Relaxed structures from a DFT study of N(CH3)2 adsorbed on Si-terminated tetragonal MoSi2(112) precovered with 15.7 Si per nm²

They can include metastable forms and reference structures, such as a clean host or a free molecule. Learned potentials proposed many of the starting structures, and made any amorphous part.

A slab (Mo32Si108), relaxed in rev-vdW-DF2 with the first 64 atoms held:
140
Lattice="12.8556 0 0 -0.0108 12.8556 0 0 0 25" pbc="T T F"
Si 0.033 0.033 6
Si 6.461 0.033 6
Si 3.244 3.247 6
Si 9.672 3.247 6
Si 0.028 6.461 6
Si 6.456 6.461 6
Si 3.239 9.675 6
Si 9.667 9.675 6
Si 4.03 0.817 6.673
Si 10.458 0.817 6.673
Si 0.814 4.031 6.673
Si 7.242 4.031 6.673
Si 4.025 7.245 6.673
Si 10.453 7.245 6.673
Si 0.808 10.459 6.673
Si 7.236 10.459 6.673
Mo 1.63 1.631 7.321
Mo 8.058 1.631 7.321
Mo 4.841 4.845 7.321
Mo 11.269 4.845 7.321
Mo 1.624 8.059 7.321
Mo 8.052 8.059 7.321
Mo 4.836 11.273 7.321
Mo 11.263 11.273 7.321
Si 5.657 2.445 7.968
Si 12.085 2.445 7.968
Si 2.44 5.659 7.968
Si 8.868 5.659 7.968
Si 5.652 8.873 7.968
Si 12.079 8.873 7.968
Si 2.435 12.087 7.968
Si 8.863 12.087 7.968
Si 0.015 0.015 8.641
Si 6.443 0.015 8.641
Si 3.226 3.229 8.641
Si 9.654 3.229 8.641
Si 0.01 6.443 8.641
Si 6.438 6.443 8.641
Si 3.221 9.657 8.641
Si 9.649 9.657 8.641
Mo 4.042 0.829 9.289
Mo 10.47 0.829 9.289
Mo 0.826 4.043 9.289
Mo 7.253 4.043 9.289
Mo 4.037 7.257 9.289
Mo 10.465 7.257 9.289
Mo 0.82 10.471 9.289
Mo 7.248 10.471 9.289
Si 1.642 1.643 9.937
Si 8.069 1.643 9.937
Si 4.853 4.857 9.937
Si 11.281 4.857 9.937
Si 1.636 8.071 9.937
Si 8.064 8.071 9.937
Si 4.847 11.285 9.937
Si 11.275 11.285 9.937
Si 5.639 2.427 10.609
Si 12.066 2.427 10.609
Si 2.422 5.641 10.609
Si 8.85 5.641 10.609
Si 5.633 8.855 10.609
Si 12.061 8.855 10.609
Si 2.417 12.069 10.609
Si 8.845 12.069 10.609
Mo 0.03 0.02 11.289
Mo 6.451 0.029 11.281
Mo 3.255 3.239 11.313
Mo 9.659 3.224 11.302
Mo 6.448 6.471 11.272
Mo 3.24 9.667 11.28
Mo 9.66 9.667 11.264
Mo 0.025 6.422 11.355
Si 4.045 0.826 11.918
Si 10.468 0.806 11.871
Si 0.833 4.025 11.942
Si 7.245 4.032 11.867
Si 4.016 7.252 11.919
Si 10.458 7.258 11.888
Si 0.82 10.458 11.917
Si 7.241 10.46 11.858
Si 8.072 1.554 12.537
Si 11.219 4.824 12.522
Si 1.671 1.587 12.622
Si 8.061 8.072 12.584
Si 11.278 11.244 12.588
Si 4.843 11.268 12.601
Si 4.864 4.87 12.659
Si 1.651 8.063 12.664
Mo 11.993 2.406 13.238
Mo 8.839 5.657 13.192
Mo 12.037 8.831 13.206
Mo 5.632 8.89 13.233
Mo 2.417 12.04 13.242
Mo 8.86 12.018 13.155
Mo 5.733 2.378 13.286
Mo 2.412 5.617 13.329
Si 0.045 0.089 13.826
Si 6.451 6.574 13.848
Si 6.518 12.796 13.849
Si 3.378 3.235 13.899
Si 9.537 3.192 13.857
Si 12.844 6.451 13.936
Si 3.372 9.695 13.857
Si 9.726 9.691 13.87
Si 6.972 4.267 14.413
Si 10.542 0.583 14.49
Si 1.14 3.309 14.545
Si 7.411 10.251 14.469
Si 4.276 0.289 14.645
Si 10.423 7.228 14.561
Si 1.166 9.934 14.592
Si 4.181 6.908 14.682
Si 11.42 4.536 15.025
Si 7.792 2.019 15.233
Si 8.036 6.693 15.638
Si 11.487 9.774 15.61
Si 1.608 12.357 15.646
Si 4.958 3.011 15.741
Si 1.699 6.803 15.731
Si 5.357 9.498 15.804
Si 8.492 12.559 15.763
Si 12.121 2.493 15.995
Si 12.127 12.04 16.006
Si 2.788 4.717 16.076
Si 9.093 8.856 16.301
Si 9.564 5.04 16.474
Si 4.427 11.535 16.632
Si 6.477 4.761 16.681
Si 3.599 8.143 16.802
Si 12.747 8.075 16.819
Si 10.582 0.729 16.944
Si 7.394 10.483 16.906
Si 4.745 1.016 17.037
Si 1.696 9.603 17.002
Si 2.419 1.192 17.075
Si 4.507 5.997 17.06
Si 10.562 7.131 17.134
Si 1.205 3.264 17.191
Si 8.187 3.243 17.391
Si 2.471 11.674 17.934

A slab (Mo32Si108), relaxed in rev-vdW-DF2 with the first 64 atoms held:
140
Lattice="12.8556 0 0 -0.0108 12.8556 0 0 0 25" pbc="T T F"
Si 0.033 0.033 6
Si 6.461 0.033 6
Si 3.244 3.247 6
Si 9.672 3.247 6
Si 0.028 6.461 6
Si 6.456 6.461 6
Si 3.239 9.675 6
Si 9.667 9.675 6
Si 4.03 0.817 6.673
Si 10.458 0.817 6.673
Si 0.814 4.031 6.673
Si 7.242 4.031 6.673
Si 4.025 7.245 6.673
Si 10.453 7.245 6.673
Si 0.808 10.459 6.673
Si 7.236 10.459 6.673
Mo 1.63 1.631 7.321
Mo 8.058 1.631 7.321
Mo 4.841 4.845 7.321
Mo 11.269 4.845 7.321
Mo 1.624 8.059 7.321
Mo 8.052 8.059 7.321
Mo 4.836 11.273 7.321
Mo 11.263 11.273 7.321
Si 5.657 2.445 7.968
Si 12.085 2.445 7.968
Si 2.44 5.659 7.968
Si 8.868 5.659 7.968
Si 5.652 8.873 7.968
Si 12.079 8.873 7.968
Si 2.435 12.087 7.968
Si 8.863 12.087 7.968
Si 0.015 0.015 8.641
Si 6.443 0.015 8.641
Si 3.226 3.229 8.641
Si 9.654 3.229 8.641
Si 0.01 6.443 8.641
Si 6.438 6.443 8.641
Si 3.221 9.657 8.641
Si 9.649 9.657 8.641
Mo 4.042 0.829 9.289
Mo 10.47 0.829 9.289
Mo 0.826 4.043 9.289
Mo 7.253 4.043 9.289
Mo 4.037 7.257 9.289
Mo 10.465 7.257 9.289
Mo 0.82 10.471 9.289
Mo 7.248 10.471 9.289
Si 1.642 1.643 9.937
Si 8.069 1.643 9.937
Si 4.853 4.857 9.937
Si 11.281 4.857 9.937
Si 1.636 8.071 9.937
Si 8.064 8.071 9.937
Si 4.847 11.285 9.937
Si 11.275 11.285 9.937
Si 5.639 2.427 10.609
Si 12.066 2.427 10.609
Si 2.422 5.641 10.609
Si 8.85 5.641 10.609
Si 5.633 8.855 10.609
Si 12.061 8.855 10.609
Si 2.417 12.069 10.609
Si 8.845 12.069 10.609
Mo 0.029 6.461 11.21
Mo 0.022 0.011 11.3
Mo 6.443 0.024 11.316
Mo 3.25 3.228 11.302
Mo 9.669 3.242 11.315
Mo 6.441 6.463 11.267
Mo 3.228 9.653 11.297
Mo 9.663 9.668 11.252
Si 4.032 0.834 11.877
Si 7.246 4.049 11.921
Si 0.855 4.054 11.912
Si 4.026 7.252 11.894
Si 10.46 7.26 11.882
Si 7.261 10.446 11.875
Si 0.782 10.465 11.889
Si 10.518 0.838 12.041
Si 11.271 4.855 12.547
Si 1.621 8.015 12.473
Si 1.64 1.59 12.553
Si 8.081 1.642 12.615
Si 4.826 4.854 12.637
Si 8.078 8.046 12.641
Si 11.219 11.237 12.62
Si 4.815 11.254 12.598
Mo 8.807 5.621 13.219
Mo 2.384 5.651 13.245
Mo 12.052 8.832 13.181
Mo 5.636 8.853 13.245
Mo 2.395 12.042 13.152
Mo 8.8 12.03 13.221
Mo 5.606 2.422 13.302
Mo 12.195 2.437 13.254
Si 6.506 6.464 13.83
Si 9.615 9.55 13.844
Si 12.829 0 13.881
Si 6.554 0.114 13.917
Si 3.172 3.192 13.888
Si 3.229 9.699 13.861
Si 9.854 3.333 14.026
Si 11.026 6.633 14.334
Si 0.182 4.671 14.378
Si 0.66 7.152 14.44
Si 4.158 0.414 14.46
Si 4.26 6.786 14.522
Si 1.002 10.118 14.489
Si 7.088 10.588 14.461
Si 7.5 3.739 14.579
Si 9.059 1.01 15.069
Si 1.197 2.15 15.191
Si 5.096 3.773 15.518
Si 11.423 9.557 15.532
Si 11.245 1.871 15.611
Si 9.605 11.275 15.614
Si 2.023 12.758 15.646
Si 8.352 6.498 15.679
Si 6.914 8.477 15.67
Si 2.906 4.784 15.824
Si 4.645 9.341 15.819
Si 5.743 1.663 16.136
Si 11.745 12.333 16.083
Si 5.552 11.496 16.271
Si 10.22 3.875 16.459
Si 10.798 6.228 16.695
Si 0.959 7.338 16.741
Si 0.751 10.964 16.721
Si 0.151 5.056 16.797
Si 6.6 5.178 16.76
Si 4.385 6.396 16.892
Si 4.034 0.313 17.023
Si 8.006 3.3 17.012
Si 7.666 10.51 16.954
Si 7.778 0.935 17.117
Si 1.653 3.31 17.275
Si 3.05 8.347 17.34
Si 11.807 8.403 17.606
Si 1.132 9.461 18.575

A slab (Mo32Si108), relaxed in rev-vdW-DF2 with the first 64 atoms held:
140
Lattice="12.8556 0 0 -0.0108 12.8556 0 0 0 25" pbc="T T F"
Si 0.033 0.033 6
Si 6.461 0.033 6
Si 3.244 3.247 6
Si 9.672 3.247 6
Si 0.028 6.461 6
Si 6.456 6.461 6
Si 3.239 9.675 6
Si 9.667 9.675 6
Si 4.03 0.817 6.673
Si 10.458 0.817 6.673
Si 0.814 4.031 6.673
Si 7.242 4.031 6.673
Si 4.025 7.245 6.673
Si 10.453 7.245 6.673
Si 0.808 10.459 6.673
Si 7.236 10.459 6.673
Mo 1.63 1.631 7.321
Mo 8.058 1.631 7.321
Mo 4.841 4.845 7.321
Mo 11.269 4.845 7.321
Mo 1.624 8.059 7.321
Mo 8.052 8.059 7.321
Mo 4.836 11.273 7.321
Mo 11.263 11.273 7.321
Si 5.657 2.445 7.968
Si 12.085 2.445 7.968
Si 2.44 5.659 7.968
Si 8.868 5.659 7.968
Si 5.652 8.873 7.968
Si 12.079 8.873 7.968
Si 2.435 12.087 7.968
Si 8.863 12.087 7.968
Si 0.015 0.015 8.641
Si 6.443 0.015 8.641
Si 3.226 3.229 8.641
Si 9.654 3.229 8.641
Si 0.01 6.443 8.641
Si 6.438 6.443 8.641
Si 3.221 9.657 8.641
Si 9.649 9.657 8.641
Mo 4.042 0.829 9.289
Mo 10.47 0.829 9.289
Mo 0.826 4.043 9.289
Mo 7.253 4.043 9.289
Mo 4.037 7.257 9.289
Mo 10.465 7.257 9.289
Mo 0.82 10.471 9.289
Mo 7.248 10.471 9.289
Si 1.642 1.643 9.937
Si 8.069 1.643 9.937
Si 4.853 4.857 9.937
Si 11.281 4.857 9.937
Si 1.636 8.071 9.937
Si 8.064 8.071 9.937
Si 4.847 11.285 9.937
Si 11.275 11.285 9.937
Si 5.639 2.427 10.609
Si 12.066 2.427 10.609
Si 2.422 5.641 10.609
Si 8.85 5.641 10.609
Si 5.633 8.855 10.609
Si 12.061 8.855 10.609
Si 2.417 12.069 10.609
Si 8.845 12.069 10.609
Mo 3.236 3.249 11.245
Mo 0.032 0.041 11.292
Mo 6.421 0.034 11.306
Mo 9.684 3.235 11.27
Mo 6.463 6.437 11.263
Mo 0.025 6.468 11.26
Mo 3.22 9.698 11.293
Mo 9.662 9.652 11.267
Si 4.042 0.834 11.904
Si 7.276 4.031 11.898
Si 0.813 4.064 11.874
Si 10.48 7.221 11.877
Si 4.024 7.26 11.89
Si 7.228 10.438 11.927
Si 0.795 10.494 11.904
Si 10.464 0.795 12.023
Si 1.642 1.646 12.395
Si 4.812 4.878 12.492
Si 8.082 1.556 12.607
Si 11.305 4.869 12.645
Si 1.587 8.066 12.604
Si 4.808 11.279 12.639
Si 8.058 8.038 12.667
Si 11.162 11.256 12.69
Mo 5.623 2.468 13.186
Mo 2.392 5.629 13.167
Mo 5.584 8.803 13.202
Mo 12.044 8.862 13.228
Mo 8.696 11.998 13.243
Mo 12.174 2.411 13.268
Mo 8.891 5.527 13.323
Mo 2.329 12.178 13.318
Si 9.833 3.114 13.778
Si 3.258 3.244 13.795
Si 6.467 6.416 13.791
Si 9.63 9.51 13.824
Si 12.69 12.677 13.848
Si 6.45 0.127 13.948
Si 3.34 9.864 14.056
Si 0.199 6.757 14.27
Si 0.451 4.412 14.436
Si 10.447 7.221 14.421
Si 3.498 7.513 14.466
Si 4.184 0.73 14.581
Si 7.606 3.258 14.55
Si 0.925 10.193 14.584
Si 1.484 1.663 14.738
Si 6.679 10.578 14.652
Si 5.459 4.458 14.906
Si 9.188 0.148 15.513
Si 3.297 5.138 15.529
Si 6.202 8.102 15.639
Si 11.421 0.83 15.661
Si 11.64 3.135 15.824
Si 8.008 6.495 15.773
Si 11.536 9.758 15.756
Si 9.155 10.663 15.82
Si 9.856 4.664 15.871
Si 2.2 12.263 16.022
Si 3.602 10.313 16.41
Si 2.413 3.115 16.486
Si 0.607 6.811 16.644
Si 12.708 11.881 16.62
Si 10.224 6.898 16.704
Si 5.888 0.471 16.847
Si 2.75 7.979 16.816
Si 8.152 3.309 16.861
Si 4.679 6.657 16.88
Si 5.795 11.007 16.878
Si 3.648 1.117 16.967
Si 0.486 4.364 16.982
Si 6.565 5.006 16.961
Si 7.549 9.433 17.203
Si 1.152 9.874 17.203
Si 8.059 1.048 17.4
Si 11.917 8.314 17.765

A slab (Mo32Si108), relaxed in rev-vdW-DF2 with the first 64 atoms held:
140
Lattice="12.8556 0 0 -0.0108 12.8556 0 0 0 25" pbc="T T F"
Si 0.033 0.033 6
Si 6.461 0.033 6
Si 3.244 3.247 6
Si 9.672 3.247 6
Si 0.028 6.461 6
Si 6.456 6.461 6
Si 3.239 9.675 6
Si 9.667 9.675 6
Si 4.03 0.817 6.673
Si 10.458 0.817 6.673
Si 0.814 4.031 6.673
Si 7.242 4.031 6.673
Si 4.025 7.245 6.673
Si 10.453 7.245 6.673
Si 0.808 10.459 6.673
Si 7.236 10.459 6.673
Mo 1.63 1.631 7.321
Mo 8.058 1.631 7.321
Mo 4.841 4.845 7.321
Mo 11.269 4.845 7.321
Mo 1.624 8.059 7.321
Mo 8.052 8.059 7.321
Mo 4.836 11.273 7.321
Mo 11.263 11.273 7.321
Si 5.657 2.445 7.968
Si 12.085 2.445 7.968
Si 2.44 5.659 7.968
Si 8.868 5.659 7.968
Si 5.652 8.873 7.968
Si 12.079 8.873 7.968
Si 2.435 12.087 7.968
Si 8.863 12.087 7.968
Si 0.015 0.015 8.641
Si 6.443 0.015 8.641
Si 3.226 3.229 8.641
Si 9.654 3.229 8.641
Si 0.01 6.443 8.641
Si 6.438 6.443 8.641
Si 3.221 9.657 8.641
Si 9.649 9.657 8.641
Mo 4.042 0.829 9.289
Mo 10.47 0.829 9.289
Mo 0.826 4.043 9.289
Mo 7.253 4.043 9.289
Mo 4.037 7.257 9.289
Mo 10.465 7.257 9.289
Mo 0.82 10.471 9.289
Mo 7.248 10.471 9.289
Si 1.642 1.643 9.937
Si 8.069 1.643 9.937
Si 4.853 4.857 9.937
Si 11.281 4.857 9.937
Si 1.636 8.071 9.937
Si 8.064 8.071 9.937
Si 4.847 11.285 9.937
Si 11.275 11.285 9.937
Si 5.639 2.427 10.609
Si 12.066 2.427 10.609
Si 2.422 5.641 10.609
Si 8.85 5.641 10.609
Si 5.633 8.855 10.609
Si 12.061 8.855 10.609
Si 2.417 12.069 10.609
Si 8.845 12.069 10.609
Mo 0.03 0.008 11.302
Mo 6.447 0.037 11.275
Mo 3.242 3.223 11.3
Mo 9.657 3.251 11.275
Mo 6.452 6.436 11.303
Mo 0.013 6.465 11.275
Mo 3.224 9.678 11.275
Mo 9.664 9.65 11.3
Si 4.036 0.831 11.94
Si 10.479 0.814 11.852
Si 0.835 4.027 11.852
Si 7.248 4.045 11.94
Si 4.046 7.241 11.852
Si 10.458 7.259 11.94
Si 0.814 10.473 11.94
Si 7.257 10.455 11.852
Si 1.619 1.612 12.619
Si 8.048 1.612 12.581
Si 4.829 4.824 12.618
Si 11.261 4.826 12.58
Si 1.615 8.04 12.581
Si 8.041 8.039 12.619
Si 4.828 11.254 12.58
Si 11.252 11.252 12.619
Mo 12.072 2.426 13.15
Mo 5.639 8.854 13.15
Mo 8.851 12.069 13.15
Mo 2.429 5.642 13.15
Mo 5.638 2.42 13.344
Mo 8.851 5.635 13.341
Mo 12.061 8.848 13.344
Mo 2.419 12.062 13.34
Si 9.679 3.173 13.847
Si 0.035 6.387 13.847
Si 3.246 9.601 13.846
Si 6.458 12.814 13.847
Si 12.806 0.113 13.921
Si 3.156 3.325 13.916
Si 6.372 6.541 13.92
Si 9.578 9.753 13.916
Si 10.367 0.864 14.436
Si 0.719 4.081 14.436
Si 3.934 7.293 14.436
Si 7.142 10.508 14.436
Si 4.112 0.691 14.725
Si 7.322 3.909 14.72
Si 10.535 7.12 14.725
Si 0.889 10.337 14.72
Si 6.996 1.683 15.584
Si 10.213 4.895 15.583
Si 0.562 8.111 15.584
Si 3.782 11.322 15.582
Si 1.59 0.451 15.674
Si 11.646 3.001 15.731
Si 4.786 3.657 15.677
Si 1.997 6.218 15.728
Si 8.012 6.881 15.672
Si 5.215 9.428 15.731
Si 11.208 10.086 15.677
Si 8.42 12.646 15.728
Si 2.244 2.731 16.215
Si 5.449 5.935 16.208
Si 8.668 9.16 16.216
Si 11.87 12.364 16.208
Si 10.329 1.16 16.869
Si 0.684 4.376 16.869
Si 3.897 7.587 16.869
Si 7.107 10.804 16.869
Si 3.794 1.294 17.168
Si 7.009 4.508 17.161
Si 10.219 7.722 17.168
Si 0.578 10.939 17.16
Si 5.888 2.379 17.515
Si 9.099 5.592 17.51
Si 12.311 8.811 17.515
Si 2.669 12.018 17.511

A slab (Mo32Si108), relaxed in rev-vdW-DF2 with the first 64 atoms held:
140
Lattice="12.8556 0 0 -0.0108 12.8556 0 0 0 25" pbc="T T F"
Si 0.033 0.033 6
Si 6.461 0.033 6
Si 3.244 3.247 6
Si 9.672 3.247 6
Si 0.028 6.461 6
Si 6.456 6.461 6
Si 3.239 9.675 6
Si 9.667 9.675 6
Si 4.03 0.817 6.673
Si 10.458 0.817 6.673
Si 0.814 4.031 6.673
Si 7.242 4.031 6.673
Si 4.025 7.245 6.673
Si 10.453 7.245 6.673
Si 0.808 10.459 6.673
Si 7.236 10.459 6.673
Mo 1.63 1.631 7.321
Mo 8.058 1.631 7.321
Mo 4.841 4.845 7.321
Mo 11.269 4.845 7.321
Mo 1.624 8.059 7.321
Mo 8.052 8.059 7.321
Mo 4.836 11.273 7.321
Mo 11.263 11.273 7.321
Si 5.657 2.445 7.968
Si 12.085 2.445 7.968
Si 2.44 5.659 7.968
Si 8.868 5.659 7.968
Si 5.652 8.873 7.968
Si 12.079 8.873 7.968
Si 2.435 12.087 7.968
Si 8.863 12.087 7.968
Si 0.015 0.015 8.641
Si 6.443 0.015 8.641
Si 3.226 3.229 8.641
Si 9.654 3.229 8.641
Si 0.01 6.443 8.641
Si 6.438 6.443 8.641
Si 3.221 9.657 8.641
Si 9.649 9.657 8.641
Mo 4.042 0.829 9.289
Mo 10.47 0.829 9.289
Mo 0.826 4.043 9.289
Mo 7.253 4.043 9.289
Mo 4.037 7.257 9.289
Mo 10.465 7.257 9.289
Mo 0.82 10.471 9.289
Mo 7.248 10.471 9.289
Si 1.642 1.643 9.937
Si 8.069 1.643 9.937
Si 4.853 4.857 9.937
Si 11.281 4.857 9.937
Si 1.636 8.071 9.937
Si 8.064 8.071 9.937
Si 4.847 11.285 9.937
Si 11.275 11.285 9.937
Si 5.639 2.427 10.609
Si 12.066 2.427 10.609
Si 2.422 5.641 10.609
Si 8.85 5.641 10.609
Si 5.633 8.855 10.609
Si 12.061 8.855 10.609
Si 2.417 12.069 10.609
Si 8.845 12.069 10.609
Mo 0.026 0.028 11.243
Mo 6.448 0.021 11.244
Mo 3.229 3.235 11.268
Mo 9.658 3.245 11.267
Mo 0.021 6.461 11.261
Mo 6.455 6.455 11.265
Mo 3.242 9.659 11.287
Mo 9.673 9.658 11.32
Si 4.028 0.821 11.918
Si 10.457 0.839 11.922
Si 4.03 7.231 11.879
Si 10.46 7.232 11.893
Si 0.836 10.451 11.892
Si 7.247 10.455 11.883
Si 0.802 4.042 12.007
Si 7.235 4.057 12.009
Si 1.618 1.588 12.53
Si 8.036 1.613 12.516
Si 4.852 4.812 12.648
Si 4.833 11.228 12.639
Si 11.267 11.267 12.598
Si 11.272 4.807 12.656
Si 1.656 8.081 12.717
Si 8.045 8.054 12.695
Mo 5.576 2.347 13.232
Mo 2.444 5.649 13.22
Mo 8.881 5.672 13.231
Mo 5.657 8.838 13.21
Mo 2.395 12.042 13.201
Mo 8.811 12.079 13.161
Mo 12.004 2.347 13.268
Mo 12.081 8.866 13.265
Si 12.764 6.436 13.72
Si 3.139 3.268 13.815
Si 9.568 3.271 13.808
Si 6.345 6.447 13.752
Si 0.057 12.799 13.761
Si 6.494 12.834 13.759
Si 9.592 9.754 13.949
Si 3.359 9.75 14.088
Si 3.938 7.3 14.461
Si 10.217 7.415 14.533
Si 7.153 10.418 14.533
Si 4.302 0.211 14.627
Si 10.713 0.187 14.617
Si 0.973 10.252 14.551
Si 1.087 2.413 14.946
Si 7.483 2.561 14.918
Si 8.374 0.458 15.505
Si 1.88 0.223 15.589
Si 4.81 2.914 15.625
Si 1.003 5.761 15.613
Si 11.409 10.01 15.632
Si 11.29 3.048 15.669
Si 3.274 5 15.725
Si 9.759 5.037 15.683
Si 7.48 5.822 15.682
Si 12.837 7.99 15.906
Si 5.543 8.507 15.951
Si 3.859 10.127 16.448
Si 9.463 8.602 16.748
Si 0.349 11.525 16.73
Si 7.279 11.562 16.651
Si 10.986 6.756 16.92
Si 4.932 12.192 16.866
Si 3.556 1.347 16.977
Si 9.918 1.615 17.009
Si 1.821 3.46 17.015
Si 8.139 3.61 17
Si 5.937 4.56 16.991
Si 1.579 9.555 17.003
Si 10.954 12.299 16.967
Si 12.503 4.527 17.153
Si 4.406 6.55 17.186
Si 7.335 7.6 17.242
Si 9.25 10.74 17.782

A slab (Mo32Si108), relaxed in rev-vdW-DF2 with the first 64 atoms held:
140
Lattice="12.8556 0 0 -0.0108 12.8556 0 0 0 25" pbc="T T F"
Si 0.033 0.033 6
Si 6.461 0.033 6
Si 3.244 3.247 6
Si 9.672 3.247 6
Si 0.028 6.461 6
Si 6.456 6.461 6
Si 3.239 9.675 6
Si 9.667 9.675 6
Si 4.03 0.817 6.673
Si 10.458 0.817 6.673
Si 0.814 4.031 6.673
Si 7.242 4.031 6.673
Si 4.025 7.245 6.673
Si 10.453 7.245 6.673
Si 0.808 10.459 6.673
Si 7.236 10.459 6.673
Mo 1.63 1.631 7.321
Mo 8.058 1.631 7.321
Mo 4.841 4.845 7.321
Mo 11.269 4.845 7.321
Mo 1.624 8.059 7.321
Mo 8.052 8.059 7.321
Mo 4.836 11.273 7.321
Mo 11.263 11.273 7.321
Si 5.657 2.445 7.968
Si 12.085 2.445 7.968
Si 2.44 5.659 7.968
Si 8.868 5.659 7.968
Si 5.652 8.873 7.968
Si 12.079 8.873 7.968
Si 2.435 12.087 7.968
Si 8.863 12.087 7.968
Si 0.015 0.015 8.641
Si 6.443 0.015 8.641
Si 3.226 3.229 8.641
Si 9.654 3.229 8.641
Si 0.01 6.443 8.641
Si 6.438 6.443 8.641
Si 3.221 9.657 8.641
Si 9.649 9.657 8.641
Mo 4.042 0.829 9.289
Mo 10.47 0.829 9.289
Mo 0.826 4.043 9.289
Mo 7.253 4.043 9.289
Mo 4.037 7.257 9.289
Mo 10.465 7.257 9.289
Mo 0.82 10.471 9.289
Mo 7.248 10.471 9.289
Si 1.642 1.643 9.937
Si 8.069 1.643 9.937
Si 4.853 4.857 9.937
Si 11.281 4.857 9.937
Si 1.636 8.071 9.937
Si 8.064 8.071 9.937
Si 4.847 11.285 9.937
Si 11.275 11.285 9.937
Si 5.639 2.427 10.609
Si 12.066 2.427 10.609
Si 2.422 5.641 10.609
Si 8.85 5.641 10.609
Si 5.633 8.855 10.609
Si 12.061 8.855 10.609
Si 2.417 12.069 10.609
Si 8.845 12.069 10.609
Mo 9.661 3.256 11.242
Mo 0.033 0.025 11.252
Mo 6.466 0.031 11.287
Mo 3.243 3.228 11.268
Mo 0.012 6.466 11.255
Mo 6.451 6.455 11.328
Mo 3.229 9.658 11.332
Mo 9.654 9.685 11.265
Si 0.81 4.014 11.835
Si 0.825 10.452 11.845
Si 4.046 0.811 11.898
Si 10.473 0.816 11.879
Si 7.246 4.044 11.899
Si 10.453 7.247 11.896
Si 4.035 7.259 11.894
Si 7.214 10.478 11.911
Si 1.586 1.593 12.624
Si 8.081 1.619 12.644
Si 4.806 4.838 12.559
Si 11.294 4.886 12.626
Si 1.577 8.038 12.599
Si 11.297 11.32 12.624
Si 8.052 8.077 12.7
Si 4.818 11.288 12.712
Mo 2.392 5.607 13.123
Mo 12.061 2.402 13.151
Mo 12.031 8.814 13.226
Mo 2.391 12.048 13.228
Mo 5.612 2.463 13.261
Mo 8.847 5.597 13.344
Mo 5.573 8.852 13.334
Mo 8.839 12.07 13.345
Si 3.169 3.266 13.801
Si 9.831 3.278 13.775
Si 0.028 6.409 13.803
Si 9.76 9.769 13.812
Si 6.344 12.812 13.837
Si 6.391 6.368 13.877
Si 3.216 9.778 13.989
Si 0.074 0.241 14.131
Si 0.502 10.764 14.259
Si 0.621 4.174 14.419
Si 10.354 0.934 14.514
Si 7.61 3.388 14.536
Si 3.661 7.273 14.495
Si 9.971 7.52 14.527
Si 3.571 1.026 14.578
Si 7.428 10.135 14.64
Si 5.269 4.295 15.155
Si 5.894 1.499 15.69
Si 3.002 5.088 15.655
Si 11.856 2.974 15.804
Si 10.206 4.827 15.779
Si 12.733 7.707 15.829
Si 7.836 12.803 15.829
Si 5.788 7.747 15.92
Si 12.068 9.909 15.904
Si 5.173 10.014 15.874
Si 10.156 11.284 15.931
Si 7.713 6.202 16.004
Si 2.151 8.547 15.986
Si 2.439 11.996 15.973
Si 0.511 0.489 16.489
Si 2.065 2.234 16.692
Si 9.607 1.358 16.762
Si 8.473 3.439 16.753
Si 9.398 7.671 16.831
Si 8.474 9.835 16.785
Si 1.026 4.333 16.88
Si 3.972 0.832 17.014
Si 3.771 6.968 16.965
Si 6.461 4.582 17.293
Si 11.342 6.325 17.315
Si 3.244 10.18 17.27
Si 6.675 11.268 17.28
Si 11.234 12.667 17.557
